Relaxed crystal structures

NdCuW2O8 (P-1), relaxed in r2SCAN:
{"group": "P-1", "cell": {"a": 4.985, "b": 6.051, "c": 6.247, "alpha": 109.2, "beta": 92.44, "gamma": 111.31}, "sites": [["Nd", "1a", 0, 0, 0], ["Cu", "1f", 0.5, 0, 0.5], ["W", "2i", 0.2437, 0.4777, 0.665], ["O", "2i", 0.0268, 0.6879, 0.6603], ["O", "2i", 0.0115, 0.2569, 0.7749], ["O", "2i", 0.4644, 0.2977, 0.5219], ["O", "2i", 0.5067, 0.2758, 0.0825]]}

YCuW2O8 (P-1), relaxed in r2SCAN:
{"group": "P-1", "cell": {"a": 5.003, "b": 6.018, "c": 6.036, "alpha": 109.58, "beta": 91.82, "gamma": 113.26}, "sites": [["Y", "1a", 0, 0, 0], ["Cu", "1f", 0.5, 0, 0.5], ["W", "2i", 0.244, 0.4804, 0.6709], ["O", "2i", 0.032, 0.6931, 0.6687], ["O", "2i", 0.0066, 0.2543, 0.7863], ["O", "2i", 0.4574, 0.296, 0.5238], ["O", "2i", 0.4906, 0.266, 0.0716]]}

CuScW2O8 (C2/m), relaxed in r2SCAN:
{"group": "C2/m", "cell": {"a": 10.024, "b": 5.841, "c": 10.115, "beta": 96.08}, "sites": [["Sc", "2a", 0, 0, 0], ["Cu", "2d", 0.5, 0, 0.5], ["W", "4i", 0.3411, 0, 0.1754], ["O", "4i", 0.1629, 0, 0.1475], ["O", "8j", 0.4042, 0.2475, 0.1014], ["O", "4i", 0.3903, 0, 0.3493]]}

CuScMo2O8 (C2/m), relaxed in r2SCAN:
{"group": "C2/m", "cell": {"a": 9.983, "b": 5.821, "c": 9.776, "beta": 93.98}, "sites": [["Sc", "2a", 0, 0, 0], ["Cu", "2d", 0.5, 0, 0.5], ["Mo", "4i", 0.3336, 0, 0.1797], ["O", "4i", 0.1566, 0, 0.1541], ["O", "8j", 0.3985, 0.2469, 0.1034], ["O", "4i", 0.3791, 0, 0.3576]]}

CuScW2O8 (P-1), relaxed in r2SCAN:
{"group": "P-1", "cell": {"a": 4.984, "b": 5.921, "c": 5.81, "alpha": 110.09, "beta": 90.41, "gamma": 115.54}, "sites": [["Sc", "1a", 0, 0, 0], ["Cu", "1f", 0.5, 0, 0.5], ["W", "2i", 0.2445, 0.4868, 0.6801], ["O", "2i", 0.0356, 0.7034, 0.6766], ["O", "2i", 0.0027, 0.2506, 0.8044], ["O", "2i", 0.4548, 0.2977, 0.5324], ["O", "2i", 0.4683, 0.2464, 0.0612]]}

CuScW2O8 (P1), relaxed in r2SCAN:
{"group": "P1", "cell": {"a": 4.968, "b": 5.904, "c": 5.818, "alpha": 110.23, "beta": 90.32, "gamma": 115.41}, "sites": [["Sc", "1a", 0, 0, 0], ["Cu", "1a", 0.5534, 0.0431, 0.5672], ["W", "1a", 0.242, 0.486, 0.6729], ["W", "1a", 0.7528, 0.5152, 0.3153], ["O", "1a", 0.0316, 0.704, 0.6701], ["O", "1a", 0.9609, 0.2965, 0.3164], ["O", "1a", -0.0094, 0.2455, 0.795], ["O", "1a", 0.9919, 0.7488, 0.189], ["O", "1a", 0.4489, 0.2927, 0.5252], ["O", "1a", 0.5386, 0.7021, 0.4627], ["O", "1a", 0.466, 0.248, 0.0534], ["O", "1a", 0.5273, 0.7524, 0.9319]]}

LaCuW2O8 (P-1), relaxed in r2SCAN:
{"group": "P-1", "cell": {"a": 4.971, "b": 6.061, "c": 6.36, "alpha": 109.17, "beta": 92.67, "gamma": 110.13}, "sites": [["La", "1a", 0, 0, 0], ["Cu", "1f", 0.5, 0, 0.5], ["W", "2i", 0.2442, 0.4773, 0.6625], ["O", "2i", 0.0221, 0.6854, 0.6568], ["O", "2i", 0.017, 0.2594, 0.7706], ["O", "2i", 0.4699, 0.2993, 0.522], ["O", "2i", 0.5134, 0.2785, 0.0886]]}

LuCuW2O8 (P-1), relaxed in r2SCAN:
{"group": "P-1", "cell": {"a": 5.004, "b": 5.991, "c": 5.955, "alpha": 109.65, "beta": 91.35, "gamma": 114.03}, "sites": [["Lu", "1a", 0, 0, 0], ["Cu", "1f", 0.5, 0, 0.5], ["W", "2i", 0.2443, 0.4826, 0.6737], ["O", "2i", 0.0332, 0.6958, 0.6711], ["O", "2i", 0.0045, 0.2529, 0.7914], ["O", "2i", 0.4566, 0.2966, 0.5266], ["O", "2i", 0.4852, 0.2603, 0.0676]]}

TmCuW2O8 (P-1), relaxed in r2SCAN:
{"group": "P-1", "cell": {"a": 4.998, "b": 5.99, "c": 5.954, "alpha": 109.71, "beta": 91.43, "gamma": 113.95}, "sites": [["Tm", "1a", 0, 0, 0], ["Cu", "1f", 0.5, 0, 0.5], ["W", "2i", 0.2441, 0.4823, 0.674], ["O", "2i", 0.0337, 0.6962, 0.6714], ["O", "2i", 0.0044, 0.2529, 0.7915], ["O", "2i", 0.4559, 0.2962, 0.5257], ["O", "2i", 0.4848, 0.2607, 0.067]]}

LuCuMo2O8 (P-1), relaxed in r2SCAN:
{"group": "P-1", "cell": {"a": 4.971, "b": 5.989, "c": 5.943, "alpha": 110.16, "beta": 92.01, "gamma": 113.75}, "sites": [["Lu", "1a", 0, 0, 0], ["Cu", "1f", 0.5, 0, 0.5], ["Mo", "2i", 0.238, 0.4735, 0.6761], ["O", "2i", 0.0396, 0.6995, 0.6715], ["O", "2i", -0.0096, 0.2498, 0.7902], ["O", "2i", 0.4462, 0.2914, 0.5259], ["O", "2i", 0.4862, 0.2647, 0.0663]]}
